Relaxed structures: Ti3Mo2

In Ti3Mo2, every Mo atom was replaced by V, Cr or W. Each began in the structure of Ti3Mo2, and the atoms and the lattice relaxed within its symmetry.

Ti3Mo2 (R-3m), relaxed in PBEsol (VASP):
{"group": "R-3m", "cell": {"a": 4.453, "c": 13.722}, "sites": [["Mo", "6c", 0, 0, 0.4079], ["Ti", "3a", 0, 0, 0], ["Ti", "6c", 0, 0, 0.2101]]}

Ti3Mo2 (R-3m), relaxed in SOGGA11 (VASP):
{"group": "R-3m", "cell": {"a": 4.545, "c": 13.971}, "sites": [["Mo", "6c", 0, 0, 0.4108], ["Ti", "3a", 0, 0, 0], ["Ti", "6c", 0, 0, 0.2122]]}

Ti3V2 (R-3m), relaxed in PBEsol (VASP):
{"group": "R-3m", "cell": {"a": 4.466, "c": 13.063}, "sites": [["Ti", "3a", 0, 0, 0], ["Ti", "6c", 0, 0, 0.2093], ["V", "6c", 0, 0, 0.4138]]}

Ti3V2 (R-3m), relaxed in SOGGA11 (VASP):
{"group": "R-3m", "cell": {"a": 4.611, "c": 13.501}, "sites": [["Ti", "3a", 0, 0, 0], ["Ti", "6c", 0, 0, 0.2102], ["V", "6c", 0, 0, 0.4127]]}

Ti3Cr2 (R-3m), relaxed in PBEsol (VASP):
{"group": "R-3m", "cell": {"a": 4.306, "c": 13.161}, "sites": [["Cr", "6c", 0, 0, 0.4143], ["Ti", "3a", 0, 0, 0], ["Ti", "6c", 0, 0, 0.214]]}

Ti3Cr2 (R-3m), relaxed in SOGGA11 (VASP):
{"group": "R-3m", "cell": {"a": 4.442, "c": 13.6}, "sites": [["Cr", "6c", 0, 0, 0.4149], ["Ti", "3a", 0, 0, 0], ["Ti", "6c", 0, 0, 0.2145]]}

Ti3W2 (R-3m), relaxed in r2SCAN (VASP):
{"group": "R-3m", "cell": {"a": 4.519, "c": 13.933}, "sites": [["Ti", "3a", 0, 0, 0], ["Ti", "6c", 0, 0, 0.2097], ["W", "6c", 0, 0, 0.4082]]}

Ti3W2 (R-3m), relaxed in PBEsol (VASP):
{"group": "R-3m", "cell": {"a": 4.475, "c": 13.751}, "sites": [["Ti", "3a", 0, 0, 0], ["Ti", "6c", 0, 0, 0.2082], ["W", "6c", 0, 0, 0.4071]]}

Ti3W2 (R-3m), relaxed in SOGGA11 (VASP):
{"group": "R-3m", "cell": {"a": 4.573, "c": 14.1}, "sites": [["Ti", "3a", 0, 0, 0], ["Ti", "6c", 0, 0, 0.2108], ["W", "6c", 0, 0, 0.4096]]}

Ti3Cr2 (R-3m), held on the lattice of Ti3Mo2, relaxed in r2SCAN (VASP):
{"group": "R-3m", "cell": {"a": 4.5, "c": 13.913}, "sites": [["Cr", "6c", 0, 0, 0.4175], ["Ti", "3a", 0, 0, 0], ["Ti", "6c", 0, 0, 0.2162]]}

Ti3Cr2 (R-3m), held on the lattice of Ti3Mo2, relaxed in PBEsol (VASP):
{"group": "R-3m", "cell": {"a": 4.453, "c": 13.722}, "sites": [["Cr", "6c", 0, 0, 0.4167], ["Ti", "3a", 0, 0, 0], ["Ti", "6c", 0, 0, 0.2147]]}

Ti3Cr2 (R-3m), held on the lattice of Ti3Mo2, relaxed in SOGGA11 (VASP):
{"group": "R-3m", "cell": {"a": 4.545, "c": 13.973}, "sites": [["Cr", "6c", 0, 0, 0.416], ["Ti", "3a", 0, 0, 0], ["Ti", "6c", 0, 0, 0.2149]]}
